Relaxed crystal structures

CuGaMoO5 (P4/nmm), relaxed in r2SCAN:
{"group": "P4/nmm", "origin": 2, "cell": {"a": 6.417, "c": 5.521}, "sites": [["Cu", "2a", 0.75, 0.25, 0], ["Ga", "2b", 0.75, 0.25, 0.5], ["Mo", "2c", 0.25, 0.25, 0.1966], ["O", "2c", 0.25, 0.25, 0.8887], ["O", "8i", 0.25, 0.5398, 0.2755]]}

CuGaMoO5 (C2/m), relaxed in r2SCAN:
{"group": "C2/m", "cell": {"a": 9.236, "b": 6.425, "c": 8.437, "beta": 117.67}, "sites": [["Cu", "4e", 0.25, 0.25, 0], ["Ga", "4i", 0.0721, 0, 0.1923], ["Mo", "4i", 0.1547, 0.5, 0.3481], ["O", "4i", 0.1494, 0, 0.0207], ["O", "4i", 0.3191, 0.5, 0.3084], ["O", "4i", 0.223, 0.5, 0.5854], ["O", "8j", 1.0295, 0.2765, 0.2384]]}

CuGaMoO5 (C2/m), relaxed in r2SCAN:
{"group": "C2/m", "cell": {"a": 18.256, "b": 3.726, "c": 6.385, "beta": 92.74}, "sites": [["Cu", "4i", 0.0374, 0, 0.8227], ["Ga", "4i", 0.2148, 0, 0.8359], ["Mo", "4i", 0.1463, 0, 0.2837], ["O", "4i", 0.051, 0, 0.308], ["O", "4i", 0.1248, 0, 0.9644], ["O", "4i", 0.178, 0, 0.5527], ["O", "4i", 0.2533, 0, 0.1495], ["O", "4i", 0.3305, 0, 0.745]]}

CuGaMoO5 (P-1), relaxed in r2SCAN:
{"group": "P-1", "cell": {"a": 25.219, "b": 5.78, "c": 4.949, "alpha": 89.93, "beta": 93.04, "gamma": 88.88}, "sites": [["Ga", "2i", -0.0002, 0.1192, 0.7597], ["Ga", "2i", 0.0016, 0.6307, 0.7516], ["O", "2i", 0.0425, 0.1231, 0.4357], ["O", "2i", 0.0412, 0.8688, 0.9247], ["O", "2i", 0.0405, 0.6193, 0.421], ["O", "2i", 0.042, 0.3743, 0.9273], ["Cu", "2i", 0.1123, 0.6042, 0.4702], ["Cu", "2i", 0.1134, 0.3836, 0.9652], ["Cu", "2i", 0.115, 0.1276, 0.4681], ["O", "2i", 0.1821, 0.6413, 0.5414], ["O", "2i", 0.1832, 0.381, 1.0466], ["O", "2i", 0.1884, 0.1071, 0.4732], ["O", "2i", 0.1923, 0.9228, 0.9751], ["Mo", "2i", 0.2321, 0.1938, 0.1877], ["Mo", "2i", 0.2274, 0.8301, 0.6917], ["O", "2i", 0.2709, 0.8982, 0.3721], ["O", "2i", 0.2722, 0.1365, 0.8729], ["O", "2i", 0.2782, 0.3969, 0.3678], ["O", "2i", 0.2784, 0.6315, 0.8657], ["Ga", "2i", 0.3193, 0.6833, 0.2129], ["Ga", "2i", 0.32, 0.3477, 0.7149], ["O", "2i", 0.361, 0.6308, 0.5618], ["O", "2i", 0.3613, 0.3926, 1.0643], ["O", "2i", 0.3671, 0.1302, 0.5509], ["O", "2i", 0.3667, 0.8921, 1.0495], ["Mo", "2i", 0.4102, 0.1882, 0.2392], ["Mo", "2i", 0.4095, 0.827, 0.7385], ["O", "2i", 0.4473, 0.9015, 0.4393], ["O", "2i", 0.4475, 0.1074, 0.9398], ["O", "2i", 0.4553, 0.3732, 0.4032], ["O", "2i", 0.455, 0.6353, 0.9025], ["Cu", "2i", 0.4998, 0.6777, 0.2496]]}

CuGaMo2O8 (P2/c), relaxed in r2SCAN:
{"group": "P2/c", "cell": {"a": 9.236, "b": 5.669, "c": 4.87, "beta": 90.5}, "sites": [["Ga", "2e", 0, 0.6715, 0.25], ["Cu", "2f", 0.5, 0.6781, 0.25], ["Mo", "4g", 0.25, 0.1845, 0.255], ["O", "4g", 0.1145, 0.616, 0.5898], ["O", "4g", 0.1317, 0.1165, 0.5761], ["O", "4g", 0.3539, 0.8963, 0.4455], ["O", "4g", 0.3749, 0.3744, 0.4111]]}

CuGaMoO5 (Pc), relaxed in r2SCAN:
{"group": "Pc", "cell": {"a": 5.258, "b": 8.097, "c": 5.13, "beta": 82.69}, "sites": [["Mo", "2a", 0, 0.1169, 0.25], ["O", "2a", 0.2693, 0.2376, 0.3575], ["O", "2a", 0.798, 0.288, 0.1933], ["O", "2a", 0.1798, 0.0807, 0.9099], ["O", "2a", 0.7891, 0.0617, 0.5773], ["Ga", "2a", 0.4859, 0.393, 0.1757], ["O", "2a", 0.4582, 0.4066, 0.83], ["Cu", "2a", 0.4694, 0.1726, 0.6815]]}

CuGaMoO5 (P-1), relaxed in r2SCAN:
{"group": "P-1", "cell": {"a": 25.713, "b": 5.885, "c": 4.963, "alpha": 89.93, "beta": 95.65, "gamma": 89.75}, "sites": [["Ga", "2i", -0.0002, 0.1246, 0.7486], ["Ga", "2i", -0.0004, 0.6259, 0.7494], ["O", "2i", 0.0412, 0.1242, 0.438], ["O", "2i", 0.0399, 0.874, 0.9366], ["O", "2i", 0.0403, 0.6234, 0.4362], ["O", "2i", 0.0398, 0.3751, 0.9343], ["Cu", "2i", 0.1126, 0.6116, 0.4787], ["Cu", "2i", 0.1117, 0.3768, 0.9841], ["Cu", "2i", 0.1148, 0.1204, 0.4745], ["Cu", "2i", 0.1121, 0.8856, 0.9762], ["O", "2i", 0.1823, 0.6311, 0.5623], ["O", "2i", 0.1807, 0.367, 0.0646], ["O", "2i", 0.1869, 0.1004, 0.4958], ["O", "2i", 0.1825, 0.9049, 0.9872], ["Mo", "2i", 0.2324, 0.1947, 0.2121], ["Mo", "2i", 0.2248, 0.8362, 0.7156], ["O", "2i", 0.2664, 0.9012, 0.402], ["O", "2i", 0.2633, 0.1196, 0.9205], ["O", "2i", 0.2758, 0.4005, 0.3729], ["O", "2i", 0.2762, 0.679, 0.9042], ["Ga", "2i", 0.3076, 0.6645, 0.2601], ["O", "2i", 0.3636, 0.7049, 0.5365], ["O", "2i", 0.3643, 0.4632, 0.0801], ["O", "2i", 0.3755, 0.1574, 0.4808], ["O", "2i", 0.3735, 0.9786, -0.0079], ["Mo", "2i", 0.4038, 0.2392, 0.1921], ["Mo", "2i", 0.4129, 0.8696, 0.7175], ["O", "2i", 0.4534, 0.9115, 0.4246], ["O", "2i", 0.4512, 0.1651, 0.8825], ["O", "2i", 0.4621, 0.4027, 0.3729], ["O", "2i", 0.4535, 0.6753, 0.9153], ["Ga", "2i", 0.496, 0.688, 0.2838]]}

CuGaMoO5 (Pca21), relaxed in r2SCAN:
{"group": "Pca2_1", "cell": {"a": 5.745, "b": 12.674, "c": 4.919}, "sites": [["O", "4a", 0.8528, 0.0113, 0.1007], ["Ga", "4a", 0.9209, 0.0714, 0.4365], ["O", "4a", 0.8893, 0.1758, 0.7465], ["O", "4a", 0.3719, 0.1897, 0.76], ["Mo", "4a", 0.4342, 0.2655, 0.4354], ["O", "4a", 0.3366, 0.3534, 1.1394], ["O", "4a", 0.8724, 0.363, 1.0492], ["Cu", "4a", 0.8523, 0.5036, 1.1011]]}

CuGaMoO5 (Pca21), relaxed in r2SCAN:
{"group": "Pca2_1", "cell": {"a": 6.004, "b": 13.546, "c": 5.037}, "sites": [["O", "4a", 0.8639, 0.0101, 0.9834], ["Ga", "4a", 0.901, 0.056, 0.641], ["O", "4a", 0.8977, 0.187, 0.6122], ["O", "4a", 0.345, 0.2124, 0.5576], ["Mo", "4a", 0.4176, 0.2815, 0.2584], ["O", "4a", 0.3405, 0.3637, 0.95], ["O", "4a", 0.8943, 0.3727, 0.8639], ["Cu", "4a", 0.8619, 0.5035, 0.9082]]}

CuGaMoO5 (Pbca), relaxed in r2SCAN:
{"group": "Pbca", "cell": {"a": 25.392, "b": 5.747, "c": 4.911}, "sites": [["O", "8c", 0.2557, 0.853, 0.7518], ["Ga", "8c", 0.2857, 0.9209, 0.0879], ["O", "8c", 0.3378, 0.8891, 0.3973], ["O", "8c", 0.3447, 0.3712, 0.4098], ["Mo", "8c", 0.3827, 0.4341, 0.0858], ["O", "8c", 0.4264, 0.3384, 0.7868], ["O", "8c", 0.4312, 0.873, 0.7032], ["Cu", "8c", 0.5019, 0.8503, 0.7324]]}

CuGaMoO5 (P21/c), relaxed in r2SCAN:
{"group": "P2_1/c", "cell": {"a": 12.85, "b": 5.874, "c": 4.959, "beta": 88.63}, "sites": [["O", "4e", 0.0191, 0.8522, 0.8177], ["Ga", "4e", 0.076, 0.9093, 0.1558], ["O", "4e", 0.1779, 0.9022, 0.4296], ["O", "4e", 0.1959, 0.3679, 0.4357], ["Mo", "4e", 0.2688, 0.4264, 0.1132], ["O", "4e", 0.3557, 0.3355, 0.8048], ["O", "4e", 0.3634, 0.8784, 0.7149], ["Cu", "4e", 0.5029, 0.8491, 0.7265]]}

CuGaMoO5 (Pbcn), relaxed in r2SCAN:
{"group": "Pbcn", "cell": {"a": 25.317, "b": 5.726, "c": 4.929}, "sites": [["O", "8d", 0.2556, 0.602, 0.7267], ["Ga", "8d", 0.2858, 0.6718, 0.0615], ["O", "8d", 0.3378, 0.6411, 0.3744], ["O", "8d", 0.3452, 0.1226, 0.388], ["Mo", "8d", 0.383, 0.1842, 0.0624], ["O", "8d", 0.4277, 0.0867, 0.7717], ["O", "8d", 0.4304, 0.6157, 0.6781], ["Cu", "4c", 0.5, 0.5963, 0.75], ["Cu", "4c", 0.5, 0.0966, 0.75]]}

CuGaMoO5 (P-1), relaxed in r2SCAN:
{"group": "P-1", "cell": {"a": 6.009, "b": 8.079, "c": 8.126, "alpha": 74.94, "beta": 80.35, "gamma": 89.9}, "sites": [["Cu", "2i", 0.1596, 0.7668, 0.4038], ["Cu", "2i", 0.3249, 0.9785, 0.6256], ["Ga", "1a", 0, 0, 0], ["Ga", "1d", 0.5, 0, 0], ["Ga", "2i", 0.2511, 0.6327, 0.999], ["Mo", "2i", 0.1973, 0.2073, 0.2356], ["Mo", "2i", 0.3027, 0.3316, 0.7633], ["O", "2i", 0.01, 0.2436, 0.0018], ["O", "2i", 0.0655, 0.8402, 0.6192], ["O", "2i", 0.1057, 0.3437, 0.6279], ["O", "2i", 0.209, 0.9799, 0.1722], ["O", "2i", 0.214, 0.4394, 0.181], ["O", "2i", 0.2868, 0.0659, 0.8348], ["O", "2i", 0.2916, 0.5376, 0.8154], ["O", "2i", 0.3871, 0.143, 0.3824], ["O", "2i", 0.4376, 0.6611, 0.3695], ["O", "2i", 0.4888, 0.2419, 0.0033]]}

CuGaMoO5 (Pca21), relaxed in r2SCAN+rVV10:
{"group": "Pca2_1", "cell": {"a": 5.685, "b": 12.655, "c": 4.908}, "sites": [["O", "4a", 0.8518, 0.0102, 0.1007], ["Ga", "4a", 0.9207, 0.0718, 0.4347], ["O", "4a", 0.8846, 0.1756, 0.7512], ["O", "4a", 0.3716, 0.1895, 0.7645], ["Mo", "4a", 0.4361, 0.2654, 0.4388], ["O", "4a", 0.3388, 0.353, 0.1417], ["O", "4a", 0.8696, 0.3631, 0.055], ["Cu", "4a", 0.8525, 0.5039, 0.1056]]}

CuGaMoO5 (P-1), relaxed in r2SCAN+rVV10:
{"group": "P-1", "cell": {"a": 5.996, "b": 8.056, "c": 8.052, "alpha": 74.72, "beta": 80.42, "gamma": 89.96}, "sites": [["Cu", "2i", 0.161, 0.7677, 0.4025], ["Cu", "2i", 0.3242, 0.9768, 0.6259], ["Ga", "1a", 0, 0, 0], ["Ga", "1d", 0.5, 0, 0], ["Ga", "2i", 0.2509, 0.6339, 0.9977], ["Mo", "2i", 0.1986, 0.2082, 0.2356], ["Mo", "2i", 0.3029, 0.3337, 0.7602], ["O", "2i", 0.0117, 0.2441, 0.0012], ["O", "2i", 0.0645, 0.8412, 0.6181], ["O", "2i", 0.106, 0.3464, 0.623], ["O", "2i", 0.2096, 0.9785, 0.1735], ["O", "2i", 0.2134, 0.4411, 0.1823], ["O", "2i", 0.2868, 0.0666, 0.8335], ["O", "2i", 0.2919, 0.5406, 0.8119], ["O", "2i", 0.3896, 0.145, 0.3835], ["O", "2i", 0.4368, 0.6586, 0.3734], ["O", "2i", 0.4877, 0.2425, 0.0031]]}
